Relaxed structures: amorphous Co66B22Ta12

A learned potential made each cell by melting and quenching, and DFT then relaxed it at 0 K.

A cell of the glass, with its volume free (22 B, 66 Co and 12 Ta atoms), relaxed in r2SCAN:
100
Lattice="10.1393 0 0 0 10.1393 0 0 0 10.1393" pbc="T T T"
Co 6.708 4.439 0.015
B 6.04 0.871 0.233
Co 1.094 4.855 0.521
Co 3.012 6.371 0.47
Ta 10.13 0.391 0.602
Ta 6.966 7.392 0.764
Co 2.069 8.542 0.854
B 4.45 0.707 1.14
Co 3.307 4.173 1.093
B 10.108 8.13 1.239
B 7.644 0.984 1.31
B 9.53 6.47 1.277
Co 5.131 5.494 1.448
Co 0.753 2.694 1.6
Co 3.104 2.052 1.767
Co 5.915 2.155 1.757
Co 8.29 2.976 1.756
Co 5.964 9.731 1.834
Co 8.409 9.291 1.942
B 6.341 4.023 2.054
Ta 4.42 7.856 2.108
Co 9.773 4.681 2.344
Co 7.647 5.49 2.274
Co 1.361 6.765 2.503
Co 2.986 9.988 2.612
B 1.467 1.214 2.794
Co 1.903 4.479 2.807
Co 0.721 9.191 2.783
B 4.707 1.205 3.01
Co 9.594 1.156 2.978
Co 4.475 3.661 3.137
Co 9.123 7.27 3.057
Co 3.474 5.945 3.477
Co 6.827 8.186 3.595
Ta 7.137 1.003 3.652
Co 5.807 5.895 3.684
Co 6.558 3.469 4
Co 3.123 1.777 4.189
Co 1.021 2.89 4.2
Co 8.845 3.056 4.238
B 7.636 6.383 4.221
Co 2.754 8.245 4.164
Co 4.938 9.685 4.244
Co 8.972 9.328 4.256
B 3.017 3.942 4.389
B 4.665 7.479 4.398
Co 1.141 0.385 4.7
Ta 9.778 5.426 4.746
Co 0.6 7.803 4.839
B 3.205 10.093 5.139
B 9.005 0.961 5.229
Co 1.976 5.531 5.286
Co 4.618 4.916 5.476
Co 7.32 4.963 5.623
Co 8.436 7.475 5.736
Ta 5.04 1.986 5.802
Co 5.959 7.223 5.819
Ta 7.033 9.622 6.03
Co 7.559 2.11 6.133
B 8.872 3.695 6.105
Co 2.684 3.454 6.198
Co 3.497 7.037 6.158
Co 0.079 2.114 6.369
Co 2.038 8.93 6.436
Co 9.909 9.543 6.435
Co 2.629 1.162 6.633
Co 4.439 9.427 6.818
Co 0.395 4.423 6.982
Co 0.665 7.027 7.114
B 4.407 3.986 7.209
B 4.838 7.585 7.645
B 8.765 8.396 7.594
B 1.577 2.881 7.731
Ta 6.084 5.593 7.731
Co 8.641 6.254 7.729
Co 8.119 3.893 7.91
B 4.085 0.959 8.024
B 3.466 2.706 7.988
Co 6.043 3.009 7.998
Co 6.162 0.695 8.073
Ta 8.706 0.768 8.059
Ta 2.519 5.232 8.149
Co 6.781 8.155 8.101
B 2.725 9.888 8.149
Co 1.006 1.043 8.37
Co 2.891 7.807 8.46
B 0.142 5.378 8.636
Co 0.807 8.976 8.643
Co 4.455 4.293 9.303
Ta 9.957 3.115 9.369
Co 5.002 6.755 9.544
Ta 4.774 9.245 9.499
Co 8.949 8.056 9.576
Co 4.554 1.965 9.675
Co 2.276 2.793 9.697
Co 7.474 2.19 9.775
Co 0.81 6.907 9.78
Co 7.481 9.786 9.913
Co 8.788 5.367 10.014
Co 2.621 0.398 10.1

A cell of the glass, with its volume free (22 B, 66 Co and 12 Ta atoms), relaxed in r2SCAN:
100
Lattice="10.1358 0 0 0 10.1358 0 0 0 10.1358" pbc="T T T"
B 6.277 9.424 0.364
B 5.755 2.377 0.552
Co 4.565 0.781 0.665
Co 3.912 3.166 0.739
Co 7.667 3.232 0.686
Co 2.301 9.637 0.665
Ta 0.147 5.514 0.789
Ta 8.613 9.439 0.822
B 8.408 7.013 0.885
Co 4.613 8.518 1.052
Co 3.424 6.299 1.399
Co 9.959 3.245 1.522
Co 7.111 5.482 1.533
B 5.416 6.668 1.46
Co 0.405 7.999 1.488
Co 1.983 1.799 1.583
B 5.877 3.651 1.654
Co 2.347 4.279 2.147
Co 6.903 7.921 2.121
B 3.592 10.121 2.206
B 1.626 6.517 2.303
Co 8.518 1.342 2.399
Ta 6.206 0.145 2.564
B 8.763 4.571 2.552
Co 2.68 8.259 2.614
Co 4.86 4.981 2.755
Co 8.853 6.61 2.81
B 0.394 1.992 2.855
Ta 4.416 2.329 3.115
Ta 1.104 9.982 3.123
Co 7.079 3.576 3.153
Co 4.819 7.836 3.406
Co 8.857 9.048 3.372
Co 6.624 6.136 3.84
Co 2.963 6.23 3.822
Co 0.647 7.51 3.848
Co 9.361 3.127 3.896
Ta 0.728 4.972 3.858
Co 3.609 0.045 4.14
Co 1.867 2.405 4.137
B 7.793 0.35 4.268
B 5.653 3.88 4.453
Co 9.666 1.019 4.643
Co 6.893 8.382 4.675
Co 8.405 5.063 4.751
B 8.712 7.366 4.765
Co 5.901 0.549 5.025
Ta 3.422 4.161 5.112
B 4.837 8.892 5.168
B 3.543 1.677 5.291
Ta 2.496 8.306 5.303
Ta 7.509 2.487 5.416
Co 4.771 6.704 5.522
Co 0.054 8.989 5.712
Co 1.712 0.739 5.797
B 7.251 6.603 5.814
Co 10.075 6.357 5.902
Co 6.235 4.824 6.045
Co 5.138 2.661 6.243
Co 2.188 5.95 6.235
Ta 0.383 3.457 6.331
Co 8.078 10.033 6.25
Co 4.104 0.17 6.593
B 9.922 0.847 6.597
Co 6.004 8.554 6.831
Co 8.445 7.77 6.989
Co 2.845 2.459 7.123
Co 8.453 5.06 7.089
Co 6.314 0.905 7.415
Co 3.71 7.776 7.442
Co 0.842 7.71 7.544
Co 4.235 4.852 7.57
B 2.217 4.383 7.661
Co 6.309 6.384 7.773
Co 8.44 1.739 7.877
Co 6.846 3.517 8.005
Ta 2.104 9.753 7.989
Co 0.718 1.762 8.138
B 2.549 6.211 8.134
Co 0.546 5.44 8.289
Co 9.648 9.773 8.348
Co 7.39 9.194 8.586
Co 4.946 2.257 8.703
B 3.328 3.434 8.834
Co 4.985 9.581 8.832
Co 9.267 3.622 8.987
Co 8.071 5.576 9.336
Co 9.435 7.488 9.318
Co 2.838 1.497 9.409
Co 4.365 6.85 9.401
B 3.456 8.628 9.575
Co 2.702 5.062 9.729
Co 1.91 7.374 9.7
Co 6.962 1.093 9.846
Ta 5.509 4.776 9.841
B 0.625 8.95 9.84
B 0.956 0.63 9.881
Co 1.343 3.26 9.863
Co 6.644 7.442 9.957
Co 9.387 1.56 10.123

A cell of the glass, with its volume free (22 B, 66 Co and 12 Ta atoms), relaxed in r2SCAN:
100
Lattice="10.1327 0 0 0 10.1327 0 0 0 10.1327" pbc="T T T"
Co 8.045 7.991 0.169
Ta 7.481 3.962 0.338
Co 10.049 4.043 0.272
Co 1.659 8.178 0.362
Co 5.483 2.173 0.604
Co 2.435 4.374 0.652
Co 6.13 6.82 0.665
B 1.684 6.238 0.882
Co 3.615 6.71 0.946
Co 6.167 9.625 0.914
Co 9.35 1.956 1.083
Co 4.994 4.75 1.071
Co 3.094 1.6 1.278
Co 3.411 9.444 1.413
Co 0.888 0.311 1.556
Co 8.47 6.092 1.722
Co 9.934 8.072 1.71
B 4.978 8.215 1.703
B 3.891 3.279 1.778
Co 8.396 9.858 1.888
B 7.381 7.954 2.041
Co 0.508 5.241 2.104
Co 7.203 1.743 2.357
Ta 1.285 2.869 2.432
B 5.008 6.488 2.389
B 1.832 8.875 2.504
Co 8.646 3.831 2.563
Co 5.792 3.428 2.801
Ta 4.957 0.571 2.935
Co 3.486 5.087 2.941
Co 1.717 6.978 2.926
Co 6.663 5.591 3.05
B 9.944 6.825 3.286
Co 3.759 7.873 3.256
Co 9.301 1.658 3.405
Co 2.421 0.445 3.486
Co 6.04 8.315 3.592
Co 3.526 2.768 3.732
Co 8.339 7.789 3.809
Ta 0.006 9.571 3.937
B 4.962 6.386 4.173
B 9.9 3.354 4.265
Co 1.48 4.648 4.325
Co 7.581 0.217 4.359
Co 9.27 5.35 4.38
B 2.135 8.483 4.426
Co 5.773 2.008 4.733
Co 7.573 3.518 4.705
Co 1.328 2.024 4.891
Co 5.052 4.376 4.91
Co 3.015 6.262 4.978
Co 3.877 9.432 4.957
Co 0.527 7.416 5.114
B 6.957 8.537 5.387
Ta 6.981 6.197 5.502
Co 3.561 1.478 5.651
Co 9.437 1.254 5.913
Co 4.994 7.669 5.89
Co 1.494 9.863 5.961
Co 2.758 3.676 6.113
Co 8.81 8.924 6.078
Co 5.902 10.104 6.071
Co 0.227 3.565 6.234
B 8.774 4.957 6.29
B 8.491 3.228 6.611
Co 2.625 7.815 6.598
Co 7.132 1.846 6.727
Ta 1.046 5.782 6.814
Co 5.025 2.775 6.992
Co 6.902 4.307 7.088
Ta 4.285 5.421 7.131
Co 8.958 6.852 7.065
Co 1.633 1.74 7.361
B 0.127 0.165 7.499
Ta 3.805 9.991 7.539
Co 8.162 0.134 7.763
B 4.139 7.597 7.921
Ta 6.452 8.13 7.893
Co 0.76 8.449 7.986
Co 9.15 4.606 8.179
B 8.82 8.379 8.435
Ta 9.427 2.237 8.489
Co 1.551 4.027 8.457
Co 5.841 0.578 8.659
B 6.329 2.539 8.732
B 2.634 8.344 8.659
Co 7.359 6.067 8.849
Co 2.412 6.405 8.906
Ta 3.612 2.602 9.008
Co 5.551 4.37 8.967
B 4.828 6.482 9.204
Co 2.243 0.095 9.448
B 3.741 5.01 9.464
B 7.559 9.598 9.453
Ta 9.884 6.51 9.571
Co 4.475 8.576 9.664
Co 9.741 9.835 9.74
B 4.31 0.511 10.033
Co 7.597 1.366 10.018
Co 1.25 2.082 9.996

A cell of the glass, with its volume free (22 B, 66 Co and 12 Ta atoms), relaxed in r2SCAN:
100
Lattice="10.1278 0 0 0 10.1278 0 0 0 10.1278" pbc="T T T"
Co 0.403 4.844 0.129
Co 4.948 8.691 0.067
Co 6.689 0.421 0.159
B 8.953 6.175 0.179
Co 5.679 2.789 0.365
B 1.591 3.259 0.389
Ta 7.563 8.123 0.419
Co 8.046 2.681 0.702
B 4.774 4.576 0.725
Co 6.884 5.52 0.74
Co 2.663 5.12 1.021
Co 9.02 0.458 1.118
Co 4.234 0.784 1.139
B 10.052 3.05 1.145
B 0.642 9.543 1.08
Co 1.214 1.464 1.32
Co 3.32 2.919 1.397
Co 2.407 7.46 1.498
B 3.834 9.031 1.835
B 8.573 6.603 1.94
Co 8.92 4.552 1.984
Co 0.588 6.191 2.041
Ta 4.914 6.729 1.957
B 7.703 9.566 2.146
Co 5.727 9.195 2.246
Co 9.581 8.404 2.263
Ta 6.651 1.475 2.427
Co 1.258 3.82 2.577
Co 5.231 4.089 2.648
Co 2.084 9.675 2.581
B 0.255 0.219 2.67
B 4.487 2.17 2.739
Co 9.416 2.202 2.874
Co 6.962 5.769 3.013
Co 2.793 5.728 3.36
Co 7.501 8.02 3.385
Co 7.532 3.481 3.525
Co 8.727 0.061 3.691
Co 4.084 0.489 3.722
Co 3.613 8.212 3.678
Co 9.133 6.332 3.939
Co 3.346 3.186 3.972
B 0.913 5.357 4.04
Ta 1.155 7.804 4.046
Ta 1.462 1.642 4.217
Co 6.371 9.863 4.417
Co 5.441 7.277 4.498
B 7.554 1.543 4.648
Co 5.569 2.314 4.585
Co 9.735 3.974 4.565
B 7.268 6.631 4.87
Co 6.361 4.794 4.993
Co 4.165 5.031 5.068
Co 2.234 9.621 5.213
Co 9.481 1.635 5.384
B 8.079 0.073 5.598
Co 9.742 9.085 5.724
Co 1.964 4.247 5.77
Co 0.426 6.237 5.835
Co 3.023 7.002 5.777
Co 3.625 1.59 5.915
Co 7.605 3.119 5.935
Co 7.391 8.3 6.063
Ta 4.534 9.258 6.091
Co 8.26 5.761 6.255
B 0.826 0.351 6.385
Co 6.461 0.909 6.579
B 9.148 7.436 6.799
Ta 5.187 3.328 6.939
Ta 5.655 6.465 6.903
Co 1.316 2.111 7.024
Ta 9.641 3.796 7.121
B 1.6 5.725 7.28
Ta 1.322 8.196 7.371
Co 9.052 0.954 7.48
B 7.249 4.519 7.454
Co 2.587 0.164 7.583
Co 3.538 5.338 7.573
B 3.144 2.431 7.701
Co 3.873 7.941 8.12
Co 6.299 8.811 8.187
B 7.281 0.386 8.319
Co 9.934 6.192 8.251
Co 8.848 8.766 8.259
Co 7.234 2.496 8.48
Co 1.67 4.056 8.475
Co 7.63 6.593 8.499
Ta 4.82 0.865 8.649
Co 5.895 4.756 8.893
Co 0.373 0.092 9.231
Co 10.014 2.442 9.312
Co 3.823 3.636 9.259
Co 8.37 4.456 9.308
Co 1.987 6.513 9.263
B 5.836 7.102 9.299
B 8.48 1.023 9.447
Co 2.356 1.737 9.396
Co 4.202 6.181 9.746
Ta 2.58 9.312 9.923
Co 0.204 7.802 10.108
